Relaxed surfaces of TeLi2 (P63/mmc)

Miller indices refer to the conventional cell with roughly a = 4.3 Å, c = 7.9 Å. A slab's termination, or an adsorbate's site, needn't be the most stable one. Unless it was free, the lattice is the bulk crystal's, which may come from another functional.

A (11-23) slab (28 Li and 14 Te atoms), relaxed in r2SCAN+rVV10 with the first 18 atoms held:
42
Lattice="7.6862 0 0 3.8431 10.4249 0 0 0 26.9641" pbc="T T F"
Te 5.124 1.798 11.348
Li 5.124 8.685 11.296
Li 8.967 5.335 11.399
Li 2.562 2.765 12.15
Te 6.405 6.302 12.201
Li 10.248 9.839 12.253
Li 8.967 7.269 13.004
Te 1.281 0.381 13.055
Li 5.124 3.918 13.107
Li 6.405 1.348 13.857
Te 2.562 4.885 13.909
Li 6.405 8.422 13.96
Li 5.124 5.852 14.711
Li 1.281 2.501 14.814
Te 8.967 9.389 14.763
Te 6.405 3.468 15.617
Li 6.405 10.356 15.565
Li 10.248 7.005 15.668
Li 7.752 4.319 7.603
Te 5.341 5.146 8.144
Li 4.211 7.67 8.346
Te 6.012 9.557 8.808
Li 4.045 2.851 8.984
Li 7.022 7.103 9.478
Te 1.527 3.496 9.617
Li 8.295 9.923 10.013
Li 0.842 0.982 10.257
Li 6.593 3.911 10.319
Te 10.032 7.805 10.481
Li 4.106 5.676 10.568
Li 11.266 10.014 16.396
Te 5.34 7.885 16.483
Li 4.936 1.355 16.645
Li 3.001 4.284 16.707
Li 7.078 5.768 16.951
Te 2.316 1.77 17.347
Li 8.351 8.587 17.486
Li 7.484 2.415 17.98
Te 9.361 6.134 18.157
Li 3.475 8.02 18.618
Te 6.189 0.12 18.82
Li 3.777 0.946 19.361

A (10-13) slab (20 Li and 10 Te atoms), relaxed in r2SCAN+rVV10 with the first 16 atoms held:
30
Lattice="4.4376 0 0 2.2188 14.0462 0 0 0 26.9326" pbc="T T F"
Te 4.438 12.226 11.088
Li 4.438 2.908 11.154
Li 2.219 13.995 11.388
Te 2.219 4.677 11.454
Li 4.438 9.405 11.52
Li 4.438 4.343 13.217
Te 2.219 9.071 13.283
Li 4.438 13.8 13.35
Te 4.438 1.523 13.649
Li 4.438 10.841 13.583
Li 2.219 6.251 13.715
Li 2.219 1.189 15.412
Te 4.438 5.917 15.479
Li 2.219 10.645 15.545
Li 2.219 7.686 15.778
Te 4.438 12.414 15.844
Li 2.219 8.39 7.79
Te 4.438 1.48 8.91
Li 2.219 0.016 9.06
Te 4.438 8.39 9.102
Li 2.219 3.068 9.212
Li 2.219 10.741 10.465
Li 2.219 7.212 10.591
Li 4.438 3.382 16.341
Li 2.219 13.899 16.467
Li 4.438 7.525 17.721
Te 2.219 2.204 17.83
Li 4.438 10.578 17.872
Te 2.219 9.114 18.023
Li 4.438 2.204 19.143
